Relaxed structures from a DFT study of Cl on S's site beside Cl on S's site across the layer in free-standing monolayer 2H-MoS2

They can include metastable forms and reference structures, such as a clean host or a free molecule. Learned potentials proposed many of the starting structures, and made any amorphous part.

A slab (Cl2Mo36S70, charge -2, net moment 2 μB), relaxed in r2SCAN+rVV10:
108
Lattice="19.0338 0 0 -9.5169 16.4837 0 0 0 19" pbc="T T F"
Cl 0.075 1.874 7.486
S 3.198 1.827 7.812
S 6.357 1.821 7.849
S 1.596 4.602 7.812
S 4.77 4.585 7.837
S 3.17 7.341 7.849
S 9.526 1.826 7.87
S 12.703 1.827 7.878
S 15.909 1.86 7.916
S -1.606 4.502 7.913
S 7.938 4.576 7.861
S 11.107 4.576 7.876
S 14.271 4.583 7.883
S -3.17 7.319 7.872
S -0.011 7.312 7.861
S 6.346 7.333 7.862
S 9.52 7.327 7.874
S 12.693 7.329 7.879
S -4.755 10.075 7.877
S -1.587 10.071 7.875
S 1.583 10.077 7.868
S 4.759 10.083 7.871
S 7.931 10.078 7.877
S 11.108 10.074 7.879
S -6.349 12.826 7.872
S -3.174 12.821 7.875
S 0.003 12.822 7.874
S 3.179 12.829 7.879
S 6.349 12.834 7.878
S 9.519 12.814 7.883
S -8.006 15.589 7.913
S -4.776 15.564 7.861
S -1.584 15.563 7.868
S 1.597 15.568 7.879
S 4.791 15.586 7.893
S 7.979 15.595 7.916
Mo 1.564 2.733 9.29
Mo 3.157 0.015 9.405
Mo 7.93 2.742 9.416
Mo 11.107 2.741 9.431
Mo 4.765 2.752 9.384
Mo 14.261 2.768 9.443
Mo 0.006 5.472 9.405
Mo 3.18 5.496 9.384
Mo 6.345 5.494 9.407
Mo 9.514 5.491 9.425
Mo 12.686 5.499 9.435
Mo 15.836 5.503 9.44
Mo -4.751 8.244 9.433
Mo -1.583 8.235 9.427
Mo 1.578 8.237 9.414
Mo 4.754 8.243 9.416
Mo 7.927 8.241 9.425
Mo 11.105 8.243 9.431
Mo -6.338 10.993 9.433
Mo -3.17 10.99 9.431
Mo 0 10.988 9.427
Mo 3.17 10.99 9.426
Mo 6.341 10.995 9.431
Mo 9.52 10.984 9.435
Mo -4.762 13.742 9.427
Mo -1.586 13.736 9.427
Mo 1.588 13.737 9.431
Mo 4.762 13.745 9.439
Mo 7.942 13.712 9.443
Mo 11.098 13.71 9.441
Mo -3.18 16.478 9.414
Mo 0 16.48 9.426
Mo 3.182 16.482 9.439
Mo 15.886 0.013 9.46
Mo -0.028 0.154 9.48
Mo -1.465 2.645 9.48
S 3.12 1.864 10.919
S 1.588 4.517 10.919
S 4.75 4.573 10.946
S 6.326 1.832 10.962
S 9.511 1.829 10.979
S 12.69 1.83 10.997
S 15.875 1.866 11
S -1.585 4.534 10.965
S 7.921 4.575 10.97
S 11.097 4.577 10.984
S 14.266 4.587 10.996
S -3.165 7.327 10.994
S 0.005 7.296 10.969
S 3.164 7.309 10.962
S 6.337 7.319 10.97
S 9.513 7.323 10.98
S 12.691 7.331 10.988
S -4.753 10.076 10.988
S -1.582 10.068 10.982
S 1.584 10.063 10.977
S 4.754 10.069 10.979
S 7.926 10.068 10.984
S 11.109 10.071 10.988
S -6.339 12.825 10.994
S -3.174 12.826 10.982
S -0.001 12.82 10.983
S 3.172 12.82 10.986
S 6.344 12.821 10.997
S 9.52 12.808 10.996
S -7.968 15.591 10.966
S -4.781 15.586 10.969
S -1.595 15.571 10.977
S 1.586 15.567 10.986
S 4.774 15.576 11.001
S 7.967 15.561 11.001
Cl -0.123 1.759 11.514

A slab (Cl2Mo36S70, charge -2), relaxed in r2SCAN+rVV10:
108
Lattice="19.0338 0 0 -9.5169 16.4837 0 0 0 19" pbc="T T F"
Cl -0.071 1.87 7.485
S 15.8 1.831 7.68
S -1.615 4.625 7.687
S 14.247 4.593 7.733
S 3.138 1.835 7.841
S 6.334 1.821 7.801
S 9.503 1.825 7.786
S 12.662 1.825 7.751
S 4.756 4.577 7.806
S 7.919 4.575 7.795
S 11.085 4.579 7.772
S -3.181 7.349 7.753
S 0.01 7.306 7.766
S 3.164 7.312 7.785
S 6.334 7.33 7.797
S 9.506 7.331 7.79
S 12.679 7.339 7.773
S -4.76 10.085 7.787
S -1.584 10.075 7.78
S 1.585 10.067 7.788
S 4.751 10.075 7.791
S 7.92 10.079 7.797
S 11.1 10.083 7.795
S -6.341 12.833 7.799
S -3.178 12.828 7.802
S -0.003 12.819 7.79
S 3.173 12.82 7.787
S 6.35 12.832 7.782
S 9.516 12.822 7.805
S -7.956 15.598 7.846
S -4.784 15.581 7.824
S -1.598 15.566 7.801
S 1.582 15.562 7.778
S 4.776 15.565 7.763
S 1.608 4.451 7.856
S 8.049 15.612 7.851
Mo 17.417 2.752 9.137
Mo 12.697 0.001 9.317
Mo 15.875 0.043 9.293
Mo 11.101 2.744 9.327
Mo 14.261 2.753 9.277
Mo -0.028 5.456 9.298
Mo 9.513 5.493 9.34
Mo 12.681 5.497 9.314
Mo 15.848 5.5 9.277
Mo -4.757 8.242 9.328
Mo -1.584 8.23 9.32
Mo 1.581 8.228 9.338
Mo 4.741 8.245 9.349
Mo 7.922 8.246 9.348
Mo 11.101 8.244 9.34
Mo -3.168 10.984 9.344
Mo -0.001 10.984 9.341
Mo 3.167 10.989 9.344
Mo 6.331 11.001 9.347
Mo 1.587 13.736 9.34
Mo 4.764 13.744 9.335
Mo 0.003 16.48 9.343
Mo 3.169 0.004 9.405
Mo 6.341 -0.002 9.367
Mo 0.108 0.218 9.422
Mo 1.471 2.542 9.426
Mo 7.927 2.739 9.351
Mo 4.786 2.761 9.369
Mo 3.188 5.503 9.361
Mo 6.341 5.499 9.354
Mo -6.34 10.995 9.351
Mo 9.509 10.989 9.352
Mo -4.76 13.737 9.367
Mo -1.584 13.733 9.352
Mo 7.928 13.717 9.358
Mo 11.105 13.703 9.367
S 15.926 1.879 10.806
S -1.599 4.488 10.801
S 14.281 4.573 10.844
S 6.355 1.83 10.924
S 9.528 1.829 10.895
S 12.711 1.835 10.867
S 3.194 1.861 10.95
S 1.567 4.507 10.866
S 4.761 4.588 10.916
S 7.933 4.579 10.902
S 11.11 4.576 10.882
S -3.166 7.301 10.869
S -0.012 7.277 10.87
S 3.155 7.326 10.913
S 6.335 7.334 10.904
S 9.515 7.326 10.895
S 12.693 7.319 10.882
S -4.753 10.062 10.896
S -1.583 10.051 10.889
S 1.579 10.062 10.896
S 4.748 10.078 10.903
S 7.918 10.077 10.903
S 11.102 10.07 10.901
S -6.339 12.811 10.924
S -3.164 12.81 10.908
S 0.007 12.815 10.899
S 3.176 12.829 10.894
S 6.333 12.834 10.911
S 9.508 12.815 10.913
S -7.952 15.538 10.942
S -4.755 15.564 10.94
S -1.576 15.564 10.908
S 1.605 15.573 10.888
S 4.792 15.6 10.866
S 7.981 15.622 10.862
Cl 0.221 1.708 11.515

A slab (Cl2Mo36S70, charge -2, net moment 2 μB), relaxed in HSE06:
108
Lattice="18.902 0 0 -9.451 16.3696 0 0 0 19" pbc="T T F"
Cl 0.191 1.786 7.437
S 3.196 1.803 7.855
S 6.319 1.808 7.914
S 9.468 1.813 7.95
S 7.889 4.542 7.935
S 1.567 4.6 7.874
S 4.736 4.556 7.899
S -0.017 7.272 7.948
S 3.147 7.299 7.918
S 6.303 7.281 7.93
S 1.571 10.011 7.942
S 4.724 10.013 7.939
S 7.873 10 7.946
S -6.306 12.727 7.938
S -3.151 12.727 7.948
S 0.004 12.734 7.949
S 6.3 12.74 7.944
S 9.45 12.708 7.946
S -4.733 15.446 7.916
S -1.568 15.454 7.94
S 12.632 1.818 7.983
S -1.585 4.464 8.041
S 11.043 4.54 7.967
S 14.192 4.538 8.003
S -3.146 7.256 7.977
S 9.46 7.27 7.951
S 12.612 7.264 7.969
S -4.721 9.997 7.958
S -1.577 10 7.956
S 11.035 9.993 7.954
S 3.157 12.743 7.954
S -7.956 15.461 7.966
S 1.592 15.463 7.96
S 4.756 15.479 7.979
S 7.928 15.495 8.003
S 15.826 1.848 8.06
Mo 1.549 2.717 9.295
Mo 3.139 0 9.442
Mo 4.731 2.732 9.432
Mo 3.157 5.465 9.437
Mo -0.004 0.221 9.497
Mo 7.875 2.72 9.48
Mo 11.028 2.72 9.513
Mo 9.451 5.45 9.496
Mo 0 5.458 9.497
Mo 6.3 5.454 9.465
Mo 12.603 5.454 9.527
Mo -4.72 8.187 9.515
Mo -1.572 8.188 9.51
Mo 1.572 8.188 9.482
Mo 4.721 8.187 9.477
Mo 7.873 8.179 9.488
Mo 11.03 8.179 9.504
Mo -6.294 10.916 9.499
Mo -3.149 10.915 9.501
Mo 0 10.916 9.496
Mo 3.149 10.915 9.491
Mo 6.295 10.916 9.492
Mo 9.451 10.897 9.496
Mo -4.732 13.644 9.484
Mo -1.576 13.641 9.492
Mo 1.576 13.641 9.5
Mo 4.732 13.644 9.508
Mo 7.888 13.597 9.498
Mo 11.014 13.597 9.494
Mo -3.159 16.363 9.47
Mo 0 16.365 9.496
Mo 3.159 16.363 9.523
Mo 15.764 -0.002 9.551
Mo 14.172 2.732 9.561
Mo -3.156 5.465 9.556
Mo -1.544 2.715 9.698
S 3.078 1.848 10.934
S 6.272 1.818 11.009
S 9.435 1.813 11.043
S 1.585 4.465 10.953
S 4.711 4.538 10.99
S 7.86 4.54 11.026
S 0.017 7.273 11.044
S 3.147 7.256 11.015
S 6.29 7.264 11.023
S 9.443 7.27 11.041
S 1.578 10 11.036
S 4.722 9.997 11.034
S 7.868 9.993 11.038
S 11.03 10 11.046
S -6.3 12.74 11.048
S -3.157 12.743 11.038
S -0.003 12.734 11.043
S 3.151 12.727 11.045
S 9.453 12.708 11.046
S -7.93 15.496 10.988
S -4.755 15.479 11.013
S -1.591 15.463 11.032
S 7.954 15.459 11.029
S 12.584 1.808 11.079
S 15.707 1.803 11.137
S 11.013 4.542 11.058
S -1.567 4.599 11.119
S 14.166 4.557 11.094
S -3.146 7.299 11.075
S 12.6 7.282 11.062
S -4.724 10.014 11.053
S -1.57 10.012 11.05
S 6.306 12.726 11.054
S 4.733 15.445 11.077
S 1.568 15.453 11.053
Cl -0.192 1.787 11.563

A slab (Cl2Mo36S70, net moment 2 μB), relaxed in HSE06:
108
Lattice="18.902 0 0 -9.451 16.3696 0 0 0 19" pbc="T T F"
Cl 0.001 1.792 7.88
S -1.586 4.59 7.936
S 1.587 4.59 7.936
S -7.859 15.416 7.944
S 7.859 15.416 7.944
S 3.15 1.826 7.968
S 6.302 1.819 7.953
S 9.451 1.819 7.953
S 12.6 1.819 7.952
S 15.752 1.826 7.968
S 7.876 4.546 7.953
S 11.026 4.546 7.953
S 4.727 4.55 7.955
S 14.175 4.55 7.955
S -3.154 7.29 7.952
S 0 7.296 7.953
S 3.154 7.29 7.952
S 6.301 7.274 7.952
S 9.451 7.27 7.952
S 12.601 7.274 7.952
S -4.723 10.003 7.951
S -1.575 10.013 7.951
S 1.575 10.013 7.951
S 4.723 10.003 7.951
S 7.874 9.994 7.952
S 11.028 9.994 7.952
S -6.292 12.716 7.952
S -3.147 12.732 7.951
S 0 12.737 7.952
S 3.147 12.733 7.951
S 6.292 12.716 7.952
S 9.451 12.71 7.953
S -4.723 15.455 7.953
S -1.575 15.462 7.953
S 1.575 15.462 7.953
S 4.723 15.456 7.952
Mo 6.301 -0.001 9.5
Mo 9.451 0.001 9.501
Mo 12.601 -0.001 9.5
Mo 4.731 2.73 9.5
Mo 7.876 2.728 9.501
Mo 11.026 2.728 9.501
Mo 14.171 2.73 9.5
Mo -1.604 2.822 9.5
Mo 1.604 2.822 9.5
Mo -3.149 5.475 9.5
Mo 0 5.479 9.5
Mo 3.149 5.475 9.5
Mo 6.302 5.458 9.501
Mo 9.451 5.454 9.501
Mo 12.601 5.458 9.5
Mo -4.728 8.189 9.5
Mo -1.576 8.2 9.5
Mo 1.576 8.2 9.5
Mo 4.728 8.189 9.5
Mo 7.876 8.179 9.5
Mo 11.026 8.179 9.5
Mo -3.149 10.916 9.5
Mo 0 10.92 9.5
Mo 3.149 10.916 9.5
Mo 6.298 10.903 9.5
Mo 9.451 10.898 9.5
Mo 12.604 10.903 9.5
Mo -4.719 13.636 9.5
Mo -1.575 13.643 9.5
Mo 1.575 13.643 9.5
Mo 4.719 13.636 9.5
Mo 7.868 13.616 9.5
Mo 11.034 13.616 9.5
Mo 9.451 16.248 9.5
Mo -6.305 16.344 9.5
Mo 6.305 16.345 9.5
S 3.149 1.826 11.032
S 6.302 1.819 11.049
S 9.451 1.819 11.048
S 12.6 1.819 11.048
S 15.753 1.826 11.032
S 7.876 4.546 11.048
S 11.026 4.546 11.048
S 4.727 4.55 11.046
S 14.175 4.55 11.046
S -3.154 7.29 11.048
S 0 7.296 11.048
S 3.154 7.29 11.048
S 6.301 7.274 11.049
S 9.451 7.27 11.049
S 12.601 7.274 11.049
S -4.723 10.003 11.049
S -1.575 10.013 11.05
S 1.575 10.013 11.05
S 4.723 10.004 11.049
S 7.875 9.994 11.048
S 11.028 9.994 11.048
S -6.292 12.716 11.048
S -3.147 12.733 11.05
S 0 12.737 11.049
S 3.147 12.733 11.05
S 6.292 12.716 11.048
S 9.451 12.71 11.047
S -4.723 15.455 11.048
S -1.575 15.462 11.048
S 1.575 15.462 11.048
S 4.723 15.456 11.048
Cl 0 1.792 11.12
S -1.586 4.59 11.064
S 1.586 4.59 11.064
S -7.859 15.416 11.056
S 7.859 15.416 11.056

A slab (Cl2Mo36S70, charge -1, net moment 1 μB), relaxed in HSE06:
108
Lattice="18.902 0 0 -9.451 16.3696 0 0 0 19" pbc="T T F"
Cl 0.176 1.775 7.551
S 3.213 1.808 7.861
S 6.325 1.812 7.922
S 7.89 4.547 7.939
S 1.573 4.594 7.888
S 4.742 4.559 7.907
S 3.15 7.298 7.924
S 6.306 7.284 7.935
S 1.571 10.009 7.946
S 4.725 10.014 7.943
S -6.305 12.729 7.946
S 6.301 12.741 7.949
S 9.451 12.714 7.949
S -4.729 15.448 7.925
S -1.568 15.456 7.945
S 9.465 1.816 7.952
S 12.619 1.822 7.981
S 15.795 1.842 8.039
S -1.593 4.474 8.04
S 11.038 4.545 7.967
S 14.184 4.543 8
S -3.15 7.259 7.979
S -0.015 7.27 7.953
S 9.459 7.275 7.954
S 12.608 7.269 7.971
S -4.723 9.999 7.962
S -1.578 9.999 7.96
S 7.874 10.004 7.95
S 11.033 9.998 7.958
S -3.151 12.728 7.953
S 0.002 12.733 7.953
S 3.156 12.742 7.957
S -7.941 15.464 7.969
S 1.589 15.464 7.962
S 4.75 15.478 7.98
S 7.921 15.501 8.006
Mo 1.596 2.708 9.319
Mo 4.739 2.732 9.445
Mo 3.16 5.465 9.445
Mo 3.143 0.008 9.452
Mo 6.296 -0.001 9.478
Mo 9.451 -0.001 9.5
Mo 12.606 -0.001 9.523
Mo 15.759 0.008 9.549
Mo 0 0.21 9.5
Mo 7.878 2.726 9.486
Mo 11.024 2.726 9.514
Mo 0 5.451 9.5
Mo 6.304 5.458 9.472
Mo 9.451 5.455 9.5
Mo 12.599 5.458 9.527
Mo -4.724 8.188 9.518
Mo -1.574 8.185 9.513
Mo 1.574 8.185 9.487
Mo 4.724 8.188 9.482
Mo 7.874 8.183 9.493
Mo 11.028 8.183 9.508
Mo -6.295 10.917 9.505
Mo -3.15 10.914 9.506
Mo 0 10.915 9.5
Mo 3.15 10.914 9.495
Mo 6.295 10.917 9.496
Mo 9.451 10.904 9.501
Mo -4.732 13.645 9.491
Mo -1.576 13.642 9.497
Mo 1.576 13.642 9.504
Mo 4.732 13.645 9.51
Mo 7.889 13.603 9.501
Mo 11.013 13.603 9.5
Mo 14.163 2.732 9.555
Mo 15.742 5.465 9.554
Mo 17.306 2.707 9.68
S 3.107 1.843 10.961
S 6.283 1.822 11.019
S 9.437 1.816 11.048
S 1.593 4.475 10.96
S 4.718 4.544 11
S 7.864 4.545 11.033
S 0.015 7.27 11.047
S 3.15 7.259 11.021
S 6.294 7.269 11.029
S 9.444 7.275 11.047
S 1.578 9.999 11.04
S 4.723 9.999 11.039
S 7.869 9.997 11.043
S -3.155 12.742 11.044
S -0.002 12.733 11.047
S 3.151 12.728 11.048
S -7.921 15.501 10.995
S -4.75 15.478 11.021
S -1.588 15.464 11.038
S 7.94 15.465 11.032
S 12.577 1.812 11.078
S 15.689 1.809 11.139
S 11.012 4.547 11.061
S -1.573 4.594 11.111
S 14.16 4.559 11.093
S -3.15 7.298 11.076
S 12.597 7.284 11.065
S -4.725 10.014 11.057
S -1.571 10.009 11.054
S 11.028 10.003 11.051
S -6.3 12.74 11.052
S 6.305 12.728 11.055
S 9.451 12.714 11.053
S 4.73 15.448 11.075
S 1.568 15.456 11.055
Cl -0.176 1.775 11.449

A slab (Cl2Mo36S70, charge -1, net moment 3 μB), relaxed in HSE06:
108
Lattice="18.902 0 0 -9.451 16.3696 0 0 0 19" pbc="T T F"
Cl -0.047 1.848 7.822
S 3.194 1.8 7.93
S 15.705 1.827 7.948
S -1.606 4.583 7.948
S -7.839 15.432 7.932
S 6.312 1.814 7.954
S 9.45 1.816 7.953
S 12.583 1.82 7.954
S 1.579 4.514 7.983
S 4.729 4.547 7.956
S 7.874 4.549 7.954
S 11.017 4.551 7.953
S 14.158 4.558 7.955
S -3.161 7.29 7.954
S -0.002 7.275 7.954
S 3.147 7.279 7.952
S 6.297 7.279 7.955
S 9.447 7.278 7.955
S 12.594 7.281 7.954
S -4.724 10.006 7.954
S -1.572 10.004 7.953
S 1.575 10.003 7.954
S 4.723 10.005 7.954
S 7.871 10.006 7.956
S 11.023 10.004 7.955
S -6.292 12.724 7.955
S -3.14 12.725 7.953
S 0.005 12.729 7.953
S 3.151 12.732 7.954
S 6.296 12.733 7.953
S 9.452 12.729 7.958
S -4.704 15.447 7.954
S -1.564 15.454 7.952
S 1.576 15.456 7.953
S 4.725 15.462 7.954
S 7.907 15.473 7.985
Mo 15.731 0.021 9.501
Mo 1.647 2.64 9.498
Mo 4.739 2.721 9.499
Mo 7.88 2.726 9.5
Mo 11.016 2.732 9.501
Mo 14.151 2.733 9.501
Mo 17.223 2.788 9.501
Mo -0.029 5.463 9.5
Mo 3.163 5.469 9.499
Mo 6.301 5.459 9.5
Mo 9.447 5.459 9.501
Mo 12.587 5.465 9.501
Mo 15.734 5.476 9.501
Mo -1.575 8.19 9.501
Mo 1.571 8.186 9.5
Mo 4.721 8.188 9.5
Mo 7.872 8.187 9.501
Mo 11.021 8.187 9.501
Mo 14.168 8.192 9.501
Mo -6.297 10.91 9.501
Mo -3.145 10.91 9.501
Mo 0.003 10.913 9.501
Mo 3.149 10.914 9.501
Mo 6.295 10.916 9.501
Mo 9.449 10.912 9.501
Mo -7.863 13.633 9.501
Mo -4.711 13.629 9.501
Mo -1.567 13.637 9.501
Mo 1.576 13.639 9.501
Mo 4.722 13.644 9.501
Mo 7.871 13.624 9.501
Mo -9.34 16.351 9.502
Mo -6.277 16.356 9.5
Mo -3.133 16.363 9.5
Mo 0.005 16.366 9.5
Mo 3.146 16.367 9.501
S 6.312 1.815 11.045
S 9.45 1.816 11.048
S 12.583 1.82 11.048
S 1.579 4.512 11.015
S 4.728 4.547 11.043
S 7.873 4.549 11.046
S 11.017 4.551 11.048
S 14.158 4.558 11.048
S -3.16 7.29 11.048
S -0.002 7.275 11.047
S 3.147 7.278 11.048
S 6.296 7.278 11.046
S 9.446 7.278 11.047
S 12.593 7.281 11.049
S -4.724 10.006 11.049
S -1.572 10.004 11.049
S 1.575 10.003 11.047
S 4.723 10.005 11.047
S 7.871 10.005 11.046
S 11.023 10.004 11.048
S -6.291 12.724 11.046
S -3.14 12.725 11.049
S 0.005 12.729 11.048
S 3.151 12.732 11.047
S 6.296 12.733 11.049
S 9.452 12.729 11.045
S -4.704 15.448 11.047
S -1.564 15.455 11.048
S 1.576 15.457 11.049
S 4.724 15.462 11.048
S 7.906 15.474 11.017
S 3.193 1.8 11.069
S 15.705 1.827 11.054
S -1.605 4.583 11.054
S -7.838 15.432 11.07
Cl -0.049 1.845 11.178

A slab (Cl2Mo36S70, charge -1, net moment 1 μB), relaxed in HSE06:
108
Lattice="18.902 0 0 -9.451 16.3696 0 0 0 19" pbc="T T F"
Cl 0.051 1.993 7.55
S 3.189 1.793 7.888
S 6.319 1.808 7.925
S 9.458 1.813 7.944
S 12.607 1.814 7.948
S 7.884 4.547 7.937
S 1.597 4.607 7.861
S 4.743 4.556 7.908
S 14.159 4.557 7.948
S -3.157 7.274 7.946
S -0.014 7.278 7.925
S 3.156 7.3 7.923
S 6.306 7.288 7.941
S 1.573 10.012 7.946
S -1.574 15.454 7.947
S 15.808 1.838 8.005
S -1.606 4.488 7.968
S 11.023 4.546 7.951
S 9.453 7.282 7.955
S 12.598 7.285 7.959
S -4.729 10.009 7.962
S -1.58 10.005 7.954
S 4.729 10.017 7.953
S 7.879 10.015 7.968
S 11.023 10.013 7.972
S -6.316 12.74 7.98
S -3.157 12.732 7.961
S 0.001 12.733 7.954
S 3.159 12.741 7.963
S 6.31 12.745 7.981
S 9.45 12.74 7.999
S -4.739 15.45 7.953
S -7.949 15.481 8.039
S 1.585 15.46 7.957
S 4.752 15.472 7.979
S 7.917 15.486 8.037
Mo 1.567 2.757 9.32
Mo 4.736 2.732 9.446
Mo 3.159 5.466 9.446
Mo 3.144 0.003 9.5
Mo 6.299 -0.001 9.488
Mo 9.45 -0.001 9.495
Mo 12.607 0.003 9.509
Mo 15.761 0.003 9.547
Mo -1.392 2.621 9.498
Mo 7.877 2.725 9.483
Mo 11.026 2.722 9.496
Mo 14.148 2.759 9.5
Mo 0.002 5.446 9.451
Mo 6.302 5.458 9.474
Mo 9.447 5.456 9.494
Mo 12.592 5.461 9.501
Mo 15.71 5.464 9.499
Mo -4.721 8.187 9.505
Mo -1.576 8.177 9.491
Mo 1.57 8.181 9.479
Mo 4.723 8.188 9.487
Mo 7.873 8.186 9.501
Mo 11.024 8.187 9.509
Mo -6.298 10.913 9.519
Mo -3.15 10.913 9.507
Mo -0.001 10.912 9.498
Mo 3.148 10.914 9.501
Mo 6.296 10.913 9.515
Mo 9.45 10.91 9.528
Mo -4.726 13.642 9.513
Mo -1.575 13.641 9.501
Mo 1.575 13.641 9.504
Mo 4.726 13.647 9.522
Mo 7.871 13.629 9.555
Mo 11.027 13.63 9.554
Mo 9.421 16.362 9.678
S 6.285 1.827 11.022
S 9.444 1.819 11.039
S 3.095 1.871 10.96
S 15.787 1.874 11.03
S -1.564 4.486 10.993
S 1.573 4.498 10.961
S 4.717 4.542 11.001
S 7.866 4.544 11.031
S 11.016 4.544 11.043
S 0.002 7.244 11.021
S 3.143 7.259 11.02
S 6.292 7.266 11.035
S 9.446 7.269 11.048
S -1.571 9.994 11.045
S 1.571 9.99 11.039
S 4.715 9.993 11.049
S -0.001 12.729 11.048
S -4.725 15.477 11.047
S -1.579 15.465 11.041
S 1.571 15.463 11.048
S 12.6 1.824 11.055
S 14.16 4.556 11.052
S -3.144 7.271 11.052
S 12.601 7.277 11.051
S -4.718 9.999 11.058
S 7.867 9.992 11.062
S 11.03 9.996 11.066
S -6.283 12.721 11.076
S -3.145 12.733 11.055
S 3.142 12.729 11.056
S 6.282 12.715 11.078
S 9.451 12.713 11.093
S -7.836 15.44 11.111
S 7.834 15.412 11.137
S 4.716 15.47 11.074
Cl -0.126 1.686 11.45

A slab (Cl2Mo36S70, charge -2, net moment 2 μB), relaxed in HSE06:
108
Lattice="18.902 0 0 -9.451 16.3696 0 0 0 19" pbc="T T F"
Cl 0.117 1.883 7.604
S 3.196 1.8 7.936
S 1.583 4.595 7.935
S 6.32 1.813 7.976
S 9.46 1.817 7.999
S 12.614 1.819 8.017
S -1.592 4.504 8.044
S 7.887 4.547 7.989
S 11.036 4.548 8.01
S 14.179 4.546 8.027
S 4.738 4.555 7.964
S -3.152 7.266 8.016
S -0.012 7.278 7.991
S 3.153 7.294 7.977
S 6.308 7.285 7.988
S 9.456 7.278 8.005
S 12.605 7.273 8.016
S -4.728 10.003 8.013
S -1.579 10 8.007
S 1.574 10.01 7.996
S 4.728 10.013 7.999
S 7.88 10.009 8.008
S 11.028 10.007 8.015
S -6.31 12.733 8.014
S -3.153 12.729 8.006
S -0.001 12.732 8.003
S 3.155 12.736 8.007
S 6.307 12.742 8.017
S 9.451 12.735 8.026
S -4.728 15.449 7.991
S -7.92 15.467 8.04
S -1.57 15.454 7.996
S 1.584 15.462 8.008
S 4.736 15.467 8.023
S 15.778 1.829 8.056
S 7.898 15.476 8.052
Mo 1.593 2.738 9.394
Mo 3.152 0.003 9.528
Mo 6.3 0 9.532
Mo 9.45 -0.001 9.545
Mo 4.734 2.727 9.5
Mo 7.877 2.728 9.534
Mo 0.007 5.457 9.53
Mo 3.155 5.463 9.501
Mo 6.304 5.459 9.524
Mo 9.451 5.456 9.545
Mo 1.572 8.184 9.533
Mo 4.727 8.186 9.534
Mo 7.875 8.185 9.545
Mo 0 10.912 9.546
Mo 3.15 10.912 9.545
Mo -1.576 13.641 9.546
Mo 1.575 13.64 9.55
Mo 12.602 -0.001 9.562
Mo 18.889 0.014 9.634
Mo 11.026 2.726 9.553
Mo 14.167 2.736 9.579
Mo 17.33 2.713 9.641
Mo 12.601 5.457 9.563
Mo 15.741 5.462 9.578
Mo -4.723 8.186 9.56
Mo -1.574 8.182 9.551
Mo 11.027 8.185 9.556
Mo -6.299 10.915 9.559
Mo -3.15 10.913 9.554
Mo 6.299 10.913 9.552
Mo 9.451 10.911 9.562
Mo -4.727 13.642 9.55
Mo 4.723 13.643 9.561
Mo 7.877 13.63 9.576
Mo 11.027 13.632 9.575
Mo 6.299 16.365 9.585
S 3.114 1.849 11.021
S 1.586 4.499 11.022
S 6.288 1.825 11.069
S 9.44 1.819 11.088
S 12.588 1.816 11.11
S 15.72 1.822 11.137
S 4.718 4.543 11.05
S 7.866 4.545 11.079
S 11.018 4.547 11.098
S -1.568 4.567 11.116
S 14.166 4.555 11.119
S -3.147 7.286 11.109
S 0.009 7.266 11.085
S 3.149 7.26 11.069
S 6.296 7.269 11.079
S 9.445 7.273 11.092
S 12.6 7.278 11.104
S -4.724 10.006 11.102
S -1.57 10.002 11.095
S 1.577 9.997 11.086
S 4.72 9.996 11.088
S 7.871 9.995 11.097
S 11.029 10.002 11.103
S -6.291 12.729 11.108
S -3.148 12.737 11.095
S -0.004 12.731 11.091
S 3.145 12.724 11.096
S 6.293 12.722 11.108
S 9.452 12.721 11.116
S 7.868 15.431 11.135
S -7.858 15.459 11.111
S -4.729 15.474 11.082
S -1.581 15.463 11.085
S 1.568 15.459 11.096
S 4.714 15.454 11.117
Cl -0.119 1.753 11.396
